Relaxed surfaces of Sc2Mg2B6Na (P-6m2)

Miller indices refer to the conventional cell with roughly a = 3.1 Å, c = 16.0 Å. A slab's termination, or an adsorbate's site, needn't be the most stable one. Unless it was free, the lattice is the bulk crystal's, which may come from another functional.

A (0001) slab (12 B, 4 Mg, 2 Na and 4 Sc atoms), relaxed in r2SCAN+rVV10:
22
Lattice="3.1472 0 0 0 5.451 0 0 0 31.0425" pbc="T T F"
Na 1.574 4.812 7.551
Mg 1.574 2.697 10.353
Mg 0 5.426 10.404
B 1.574 0.883 12.046
B 0 1.792 12.04
B 0 3.605 12.041
B 1.574 4.514 12.047
Sc 1.574 2.698 13.751
Sc 0 5.425 13.755
B 1.574 0.882 15.521
B 0 1.79 15.522
B 0 3.607 15.521
B 1.574 4.516 15.52
Sc 1.574 2.699 17.288
Sc 0 5.423 17.291
B 1.574 0.88 19.001
B 0 1.788 18.996
B 0 3.609 18.997
B 1.574 4.518 19.003
Mg 1.574 2.7 20.638
Mg 0 5.423 20.689
Na 0 2.086 23.492

A (10-14) slab (30 B, 10 Mg, 5 Na and 10 Sc atoms), relaxed in r2SCAN+rVV10 with the first 18 atoms held:
55
Lattice="3.1472 0 0 0 19.4791 0 0 0 25.3154" pbc="T T F"
B 0 15.411 10.775
Mg 0 9.121 10.912
B 1.574 11.007 11.089
B 1.574 18.8 11.967
Mg 0 1.205 12.144
Na 0 4.655 12.281
B 0 14.394 12.281
Sc 1.574 16.367 12.516
B 1.574 9.989 12.594
B 0 18.29 12.719
Sc 0 11.914 12.798
B 1.574 13.886 13.034
Mg 1.574 7.596 13.171
B 0 9.482 13.348
B 0 17.275 14.226
Mg 1.574 19.159 14.402
Na 1.574 3.129 14.539
B 1.574 12.869 14.539
Mg 0 4.003 7.153
Na 0 7.968 7.188
B 1.574 2.341 7.678
Sc 1.574 19.339 7.931
B 0 17.494 7.992
B 0 1.868 8.182
Sc 0 14.969 8.212
B 1.574 13.152 8.264
B 1.574 16.957 8.526
Mg 1.574 10.762 8.605
B 0 12.59 8.811
B 0 0.78 9.702
Na 1.574 6.232 9.727
Mg 1.574 2.745 9.976
B 1.574 15.883 10.028
B 0 11.496 10.344
Sc 0 17.865 10.307
B 1.574 0.321 10.44
Sc 1.574 13.453 10.593
Sc 0 14.829 14.723
B 0 8.484 14.873
Sc 1.574 10.421 15.008
B 1.574 16.784 14.966
Mg 0 6.069 15.309
B 0 12.399 15.287
B 1.574 8.033 15.613
B 1.574 15.697 16.507
Mg 0 17.521 16.694
B 0 11.326 16.785
B 1.574 6.933 17.12
Sc 1.574 13.314 17.104
B 0 15.133 17.054
Na 0 1.41 17.284
B 1.574 10.787 17.324
Sc 0 8.951 17.387
B 0 6.461 17.607
Mg 1.574 4.765 18.057

A (11-23) slab (42 B, 14 Mg, 7 Na and 14 Sc atoms), relaxed in r2SCAN+rVV10 with the first 29 atoms held:
77
Lattice="5.451 0 0 2.7255 16.8186 0 0 0 25.2524" pbc="T T F"
B 0.909 2.009 10.691
B 4.543 2.011 10.691
Sc 2.726 13.357 10.73
Mg 2.726 3.604 11.157
B 4.543 15.052 11.226
B 6.36 15.052 11.226
Mg 5.451 9.681 11.295
Sc 2.726 16.747 11.722
B 3.634 11.276 11.761
B 7.268 11.274 11.761
Na 4.543 6.422 11.981
B 1.817 1.569 12.201
B 3.634 1.567 12.201
Sc 5.451 12.915 12.24
Mg 5.451 3.163 12.667
B 3.634 14.61 12.736
B 7.268 14.61 12.736
Mg 2.726 9.239 12.805
Sc 5.451 16.305 13.232
B 4.543 10.833 13.271
B 6.36 10.834 13.271
Na 1.817 5.98 13.491
B 0.909 1.126 13.711
B 4.543 1.128 13.712
Sc 2.726 12.473 13.751
Mg 2.726 2.721 14.178
B 4.543 14.169 14.246
B 6.36 14.169 14.246
Mg 5.451 8.797 14.315
Na 2.717 10.703 6.567
Mg 2.721 4.194 7.683
Na 4.855 7.34 7.765
Sc 2.726 14.244 7.756
B 0.77 3.019 8.008
B 4.675 3.019 8.001
Mg 5.449 10.837 8.147
B 4.647 15.824 8.357
B 6.255 15.823 8.357
Sc 5.451 0.768 8.587
B 3.584 12.199 8.802
B 7.319 12.197 8.801
B 1.844 2.502 9.207
B 3.606 2.5 9.205
Sc 5.451 13.711 9.193
Mg 2.736 10.167 9.745
B 3.621 15.486 9.717
B 7.282 15.486 9.717
Mg 5.438 4.206 9.821
Na 2.065 6.956 9.899
Sc 2.726 0.366 10.21
B 4.542 11.71 10.255
B 6.362 11.709 10.255
Sc 2.727 15.848 14.707
B 1.833 10.406 14.79
B 3.617 10.405 14.791
B 1.81 0.682 15.206
B 3.644 0.676 15.203
Sc 5.451 12.048 15.258
Mg 2.719 8.236 15.645
Mg 5.453 2.202 15.756
B 3.62 13.74 15.761
B 7.283 13.74 15.76
Na 4.698 5.395 15.924
B 4.567 9.939 16.265
B 6.332 9.941 16.268
Sc 5.453 15.488 16.252
B 0.859 0.183 16.638
B 4.598 0.178 16.635
Sc 2.723 11.661 16.895
B 4.646 13.398 17.121
B 6.256 13.398 17.121
Mg 2.736 1.354 17.39
B 1.942 9.411 17.485
B 3.502 9.409 17.479
Sc 2.727 15.011 17.729
Mg 5.45 8.289 17.779
Na 2.725 7.638 19.305

A (0001) slab (6 B, 2 Mg, 1 Na and 2 Sc atoms), relaxed in r2SCAN+rVV10 with the first 5 atoms held:
11
Lattice="3.1472 0 0 -1.5736 2.7255 0 0 0 28.1071" pbc="T T F"
B 1.574 0.909 12.047
B 0 1.817 12.046
Sc 0 0 13.755
B 1.574 0.909 15.521
B 0 1.817 15.521
Na 0 1.817 7.364
Mg 0 0 10.39
Sc 0 0 17.302
B 1.574 0.909 18.999
B 0 1.817 18.999
Mg 0 0 20.667

A (10-16) slab (36 B, 12 Mg, 6 Na and 12 Sc atoms), relaxed in r2SCAN+rVV10 with the first 26 atoms held:
66
Lattice="3.1472 0 0 0 22.9784 0 0 0 26.2281" pbc="T T F"
Mg 1.574 16.888 11.026
B 1.574 14.427 11.119
B 1.574 4.373 11.279
Mg 1.574 1.913 11.374
B 0 8.754 11.838
Na 1.574 20.243 11.838
B 0 3.727 11.919
Sc 0 6.22 11.858
B 1.574 13.135 12.397
B 1.574 8.107 12.476
Sc 1.574 10.641 12.457
Mg 0 14.948 12.94
B 0 12.488 13.034
B 0 2.433 13.194
Mg 0 22.952 13.289
B 1.574 1.788 13.834
Sc 1.574 4.28 13.772
B 1.574 6.814 13.753
Na 0 18.304 13.753
B 0 11.196 14.312
B 0 6.168 14.391
Sc 0 8.702 14.372
B 1.574 10.548 14.949
Mg 1.574 13.009 14.855
B 1.574 0.493 15.109
Mg 1.574 21.012 15.204
Na 1.574 2.286 6.978
Mg 1.574 5.859 7.555
B 1.574 8.28 7.644
Sc 0 10.087 7.964
B 0 7.63 8.066
B 0 12.601 8.242
Mg 0 18.629 8.499
B 1.574 11.979 8.65
Sc 1.574 14.435 8.56
B 1.574 16.912 8.718
B 0 16.351 9.143
Na 0 22.54 9.326
B 0 6.285 9.382
Mg 0 3.856 9.467
B 1.574 10.631 9.916
B 1.574 5.653 10.004
Sc 1.574 8.137 9.998
B 0 10.021 10.549
B 0 15.004 10.456
Sc 0 12.537 10.588
Sc 0 2.38 15.641
B 0 4.897 15.68
B 0 22.895 15.774
Na 1.574 16.244 16.097
Sc 1.574 6.781 16.231
B 1.574 9.253 16.213
B 1.574 4.287 16.312
B 0 8.622 16.842
Mg 0 11.026 16.773
B 0 21.55 17.072
B 1.574 20.989 17.516
B 1.574 2.938 17.58
Sc 1.574 0.484 17.668
Mg 0 19.31 17.826
B 0 2.316 17.986
B 0 7.277 18.161
Na 0 13.827 18.224
Sc 0 4.823 18.27
B 1.574 6.623 18.587
Mg 1.574 9.033 18.653

A (10-15) slab (30 B, 10 Mg, 5 Na and 10 Sc atoms), relaxed in r2SCAN+rVV10 with the first 18 atoms held:
55
Lattice="3.1472 0 0 1.5736 21.1256 0 0 0 24.4312" pbc="T T F"
B 3.147 11.163 10.386
B 1.574 15.575 10.545
Na 3.147 0.307 10.733
B 1.574 5.577 11.615
B 3.147 9.991 11.775
Mg 1.574 3.136 11.933
B 1.574 14.405 11.934
Sc 3.147 7.469 12.024
Sc 1.574 11.926 12.22
B 3.147 4.992 12.311
Mg 3.147 16.259 12.311
B 1.574 9.405 12.469
B 3.147 13.817 12.627
Na 3.147 19.674 12.816
B 3.147 3.818 13.698
B 1.574 8.232 13.857
Mg 3.147 1.378 14.015
B 3.147 12.646 14.017
B 1.574 9.162 7.635
Mg 3.147 19.61 7.747
Mg 1.574 6.743 7.782
Sc 3.147 10.987 7.791
B 3.147 13.527 7.845
Sc 1.574 15.379 7.997
B 1.574 17.869 8.001
B 3.147 8.544 8.115
Na 1.574 2.351 8.175
B 1.574 12.938 8.311
B 3.147 17.342 8.436
B 3.147 7.309 9.546
B 1.574 11.706 9.691
Mg 3.147 4.899 9.832
B 3.147 16.095 9.845
Sc 1.574 9.226 9.992
B 1.574 6.742 10.227
Sc 3.147 13.652 10.186
Mg 1.574 18.027 10.327
Sc 1.574 5.734 14.055
Sc 3.147 10.16 14.245
B 1.574 3.297 14.41
Mg 1.574 14.496 14.438
B 3.147 7.684 14.546
B 1.574 12.071 14.699
Na 1.574 17.875 15.264
B 1.574 2.076 15.822
B 3.147 6.459 15.924
B 1.574 10.811 16.104
B 3.147 1.559 16.316
Sc 3.147 4.034 16.256
B 1.574 5.87 16.394
Sc 1.574 8.391 16.449
Mg 3.147 12.584 16.512
B 3.147 10.195 16.592
Mg 3.147 21.043 16.785
Na 3.147 15.64 17.498

A (11-20) slab (42 B, 14 Mg, 7 Na and 14 Sc atoms), relaxed in r2SCAN+rVV10:
77
Lattice="5.451 0 0 0 16.1425 0 0 0 24.3415" pbc="T T F"
Na 2.157 8.071 6.542
Mg 5.423 4.936 7.222
Mg 5.423 11.206 7.222
Sc 5.423 1.746 7.386
Sc 5.423 14.396 7.386
B 1.885 0 7.626
B 3.508 0 7.627
B 1.893 3.558 7.624
B 3.5 3.559 7.625
B 1.893 12.584 7.624
B 3.5 12.584 7.625
Na 4.905 8.071 8.553
B 0.863 0 9.023
B 4.531 0 9.023
B 0.859 3.457 9.02
B 4.534 3.458 9.02
Mg 2.695 5.247 9.015
Mg 2.695 10.896 9.015
B 0.859 12.685 9.02
B 4.534 12.685 9.02
Sc 2.697 1.767 9.065
Sc 2.697 14.375 9.065
Na 2.049 8.071 10.408
B 1.793 0 10.618
B 3.6 0 10.618
Sc 5.422 1.763 10.602
B 1.797 3.489 10.609
B 3.596 3.486 10.609
Mg 5.419 5.163 10.559
Mg 5.419 10.98 10.559
B 1.797 12.654 10.609
B 3.596 12.656 10.609
Sc 5.422 14.379 10.602
B 0.873 0 12.171
B 4.521 0 12.171
Sc 2.697 1.77 12.171
B 0.874 3.503 12.171
B 4.518 3.506 12.171
Mg 2.692 5.164 12.171
Na 4.745 8.071 12.171
Mg 2.692 10.978 12.171
B 0.874 12.64 12.171
B 4.518 12.637 12.171
Sc 2.697 14.372 12.171
B 1.793 0 13.724
B 3.6 0 13.723
Sc 5.422 1.763 13.74
B 1.797 3.489 13.733
B 3.596 3.486 13.733
B 1.797 12.654 13.733
B 3.596 12.656 13.733
Sc 5.422 14.379 13.74
Mg 5.419 5.163 13.782
Mg 5.419 10.98 13.782
Na 2.049 8.071 13.933
B 0.863 0 15.318
B 4.531 0 15.318
Sc 2.697 1.767 15.277
B 0.859 3.457 15.322
B 4.534 3.458 15.321
Mg 2.695 5.247 15.327
Mg 2.695 10.896 15.327
B 0.859 12.685 15.322
B 4.534 12.685 15.321
Sc 2.697 14.375 15.277
Na 4.905 8.071 15.789
B 1.885 0 16.715
B 3.508 0 16.715
B 1.893 3.558 16.717
B 3.5 3.559 16.716
B 1.893 12.584 16.717
B 3.5 12.584 16.716
Sc 5.423 1.746 16.956
Sc 5.423 14.396 16.956
Mg 5.423 4.936 17.12
Mg 5.423 11.206 17.12
Na 2.157 8.071 17.799

A (10-13) slab (30 B, 10 Mg, 5 Na and 10 Sc atoms), relaxed in r2SCAN+rVV10 with the first 22 atoms held:
55
Lattice="3.1472 0 0 1.5736 18.0952 0 0 0 27.5135" pbc="T T F"
Sc 1.574 11.593 11.92
B 3.147 13.58 11.908
B 3.147 9.658 11.958
Na 1.574 4.327 12.313
Mg 1.574 0.887 12.607
B 1.574 17.091 12.668
Mg 3.147 7.356 12.829
B 1.574 9.249 12.769
B 3.147 12.758 13.529
Sc 1.574 14.745 13.516
B 3.147 16.678 13.477
B 1.574 12.348 14.339
B 1.574 8.426 14.389
Sc 3.147 10.362 14.351
Na 3.147 3.095 14.744
Mg 1.574 17.751 15.039
B 3.147 15.859 15.099
B 3.147 8.017 15.201
Mg 1.574 6.124 15.26
Sc 3.147 13.513 15.948
B 1.574 15.447 15.909
B 1.574 11.527 15.96
Na 1.574 7.123 6.888
Mg 1.574 3.023 7.272
B 3.147 1.468 8.035
Mg 3.147 9.986 7.971
B 1.574 1.059 8.602
Sc 1.574 17.132 8.6
B 3.147 15.305 8.885
Sc 3.147 12.857 9.465
B 1.574 14.838 9.484
Na 3.147 5.574 9.571
B 1.574 10.93 9.594
B 1.574 0.162 10.239
Mg 3.147 2.145 10.266
B 3.147 10.498 10.337
Mg 1.574 8.594 10.375
B 1.574 17.892 11.031
B 1.574 13.958 11.108
Sc 3.147 15.96 11.141
Sc 1.574 9.148 16.739
B 3.147 11.153 16.76
B 3.147 7.189 16.851
Mg 3.147 4.757 17.525
Mg 3.147 16.413 17.525
B 1.574 6.819 17.637
B 1.574 14.582 17.583
Na 1.574 1.643 17.669
B 3.147 14.094 18.208
B 3.147 10.301 18.357
Sc 1.574 12.296 18.469
B 1.574 9.839 18.981
B 1.574 5.902 19.284
Sc 3.147 8.103 19.312
B 3.147 5.679 19.63

A (11-22) slab (42 B, 14 Mg, 7 Na and 14 Sc atoms), relaxed in r2SCAN+rVV10 with the first 27 atoms held:
77
Lattice="5.451 0 0 0 16.4465 0 0 0 26.1326" pbc="T T F"
Sc 0 13.508 11.184
Na 4.543 7.019 11.522
B 1.817 15.242 11.522
B 3.634 15.242 11.522
Sc 0 0.529 11.86
Mg 2.726 9.9 12.084
B 1.817 2.207 12.187
B 3.634 2.205 12.187
B 0.909 11.531 12.402
B 4.543 11.529 12.401
Mg 0 3.836 12.505
Sc 2.726 13.207 12.728
Na 1.817 6.718 13.066
B 0.909 14.941 13.066
B 4.543 14.941 13.066
Sc 2.726 0.228 13.404
Mg 0 9.599 13.628
B 0.909 1.904 13.731
B 4.543 1.906 13.731
B 1.817 11.228 13.946
B 3.634 11.23 13.946
Mg 2.726 3.535 14.049
Sc 0 12.906 14.273
Na 4.543 6.417 14.611
B 1.817 14.64 14.611
B 3.634 14.64 14.611
Sc 0 16.373 14.949
Mg 0.01 11.074 7.284
Na 4.723 7.684 7.597
B 1.923 12.289 7.932
B 3.534 12.286 7.931
Sc 0.002 14.135 8.03
B 1.914 15.807 8.594
B 3.536 15.808 8.595
Sc 5.448 1.126 8.695
Mg 2.731 10.367 8.996
Mg 5.425 4.323 9.151
B 1.916 2.874 9.288
B 3.519 2.869 9.288
B 0.89 12.145 9.327
B 4.566 12.144 9.328
Na 1.888 7.172 9.549
Sc 2.726 13.794 9.67
B 0.89 15.546 9.966
B 4.56 15.546 9.966
Sc 2.723 0.824 10.344
Mg 0.006 10.175 10.512
B 0.882 2.499 10.626
B 4.559 2.501 10.628
B 1.825 11.825 10.875
B 3.628 11.825 10.874
Mg 2.715 4.216 11.024
Mg 2.715 9.219 15.108
B 1.825 1.61 15.258
B 3.628 1.61 15.259
B 0.882 10.936 15.506
B 4.559 10.934 15.504
Mg 0.006 3.261 15.621
Sc 2.723 12.611 15.788
B 0.89 14.336 16.166
B 4.56 14.335 16.166
Sc 2.726 16.088 16.463
Na 1.888 6.263 16.583
B 0.89 1.291 16.805
B 4.566 1.291 16.805
B 1.916 10.561 16.844
B 3.519 10.566 16.844
Mg 5.425 9.112 16.981
Mg 2.731 3.069 17.136
Sc 5.448 12.309 17.438
B 1.914 14.074 17.539
B 3.536 14.073 17.538
Sc 0.002 15.747 18.102
B 1.923 1.147 18.201
B 3.534 1.149 18.201
Na 4.723 5.752 18.536
Mg 0.01 2.361 18.849

A (10-12) slab (24 B, 8 Mg, 4 Na and 8 Sc atoms), relaxed in r2SCAN+rVV10 with the first 16 atoms held:
44
Lattice="3.1472 0 0 0 17.0381 0 0 0 24.9784" pbc="T T F"
Mg 1.574 3.994 10.815
B 1.574 15.585 10.893
B 0 2.13 11.144
Sc 0 13.621 11.189
B 1.574 11.71 11.503
B 1.574 1.838 12.004
Sc 0 16.967 12.319
B 0 11.422 12.364
Na 0 6.484 12.615
B 1.574 15.003 12.615
Mg 1.574 9.556 12.693
Mg 0 3.122 13.397
B 0 14.713 13.475
B 1.574 1.258 13.727
Sc 1.574 12.749 13.771
B 0 10.838 14.085
Na 0 8.338 6.794
Mg 1.574 11.306 7.557
Mg 0 4.519 7.746
B 1.574 16.541 7.791
B 0 16.394 8.224
Sc 1.574 14.328 8.601
B 1.574 3.105 8.717
B 0 12.53 9
B 0 2.793 9.375
Sc 1.574 0.869 9.731
Na 1.574 7.301 9.681
B 1.574 12.235 9.804
B 0 15.837 10.03
Mg 0 10.368 10.125
B 0 0.97 14.573
Sc 1.574 16.084 14.829
B 1.574 10.578 14.935
Mg 0 8.515 15.103
B 0 14.143 15.185
Na 1.574 5.458 15.761
B 1.574 13.87 15.992
Mg 1.574 2.136 16.055
B 0 0.32 16.321
Sc 0 11.999 16.354
B 1.574 9.88 16.691
B 1.574 16.943 17.022
B 0 9.685 17.068
Sc 0 15.25 17.458

A (11-21) slab (42 B, 14 Mg, 7 Na and 14 Sc atoms), relaxed in r2SCAN+rVV10 with the first 27 atoms held:
77
Lattice="5.451 0 0 2.7255 16.219 0 0 0 25.6974" pbc="T T F"
Sc 2.726 1.3 10.925
B 0.909 2.999 11.091
B 4.543 3.001 11.091
Mg 2.726 4.654 11.252
Na 4.543 7.575 11.537
Mg 2.726 10.497 11.822
B 4.543 12.149 11.983
B 6.36 12.151 11.983
Sc 2.726 13.85 12.148
B 4.543 15.608 12.32
B 6.36 15.608 12.32
Sc 5.451 1.147 12.491
B 1.817 2.849 12.657
B 3.634 2.847 12.657
Mg 5.451 4.501 12.818
Na 1.817 7.423 13.103
Mg 5.451 10.344 13.388
B 3.634 11.998 13.549
B 7.268 11.996 13.549
Sc 5.451 13.698 13.715
B 3.634 15.456 13.886
B 7.268 15.456 13.886
Sc 2.726 0.995 14.057
B 0.909 2.694 14.223
B 4.543 2.696 14.223
Mg 2.726 4.348 14.384
Na 4.543 7.27 14.669
Na 4.742 7.962 7.51
Sc 5.45 14.307 7.489
Sc 2.725 1.586 7.724
B 3.534 16.008 7.788
B 7.367 16.009 7.787
Mg 2.722 4.778 7.866
B 0.804 3.377 8.14
B 4.644 3.377 8.139
Mg 2.723 11.188 8.363
B 4.596 12.556 8.931
B 6.302 12.554 8.932
Sc 2.724 14.094 9.02
B 4.555 15.911 9.193
B 6.345 15.91 9.193
Sc 5.45 1.434 9.377
B 1.835 3.133 9.517
B 3.615 3.132 9.516
Na 2.045 7.847 9.512
Mg 5.447 4.919 9.704
Mg 5.44 10.681 10.128
B 3.64 12.312 10.424
B 7.258 12.309 10.424
Sc 5.45 14.04 10.625
B 3.622 15.767 10.773
B 7.279 15.767 10.774
Mg 2.723 10.172 14.947
B 4.561 11.847 15.115
B 6.34 11.846 15.116
Sc 2.726 13.529 15.265
B 4.56 15.305 15.46
B 6.342 15.304 15.46
Sc 5.452 0.858 15.588
B 1.841 2.524 15.784
B 3.613 2.524 15.784
Mg 5.456 4.312 15.942
Mg 5.454 9.862 16.361
B 3.607 11.666 16.658
B 7.296 11.664 16.657
B 3.53 15.189 16.842
B 7.372 15.189 16.842
Sc 5.45 13.459 16.956
Na 2.127 7.083 17.109
B 0.808 2.51 17.188
B 4.647 2.507 17.187
Sc 2.727 0.692 17.256
Mg 2.735 3.781 17.719
B 4.67 11.359 17.945
B 6.23 11.358 17.943
Mg 2.728 10.245 18.382
Na 5.454 10.026 20.093
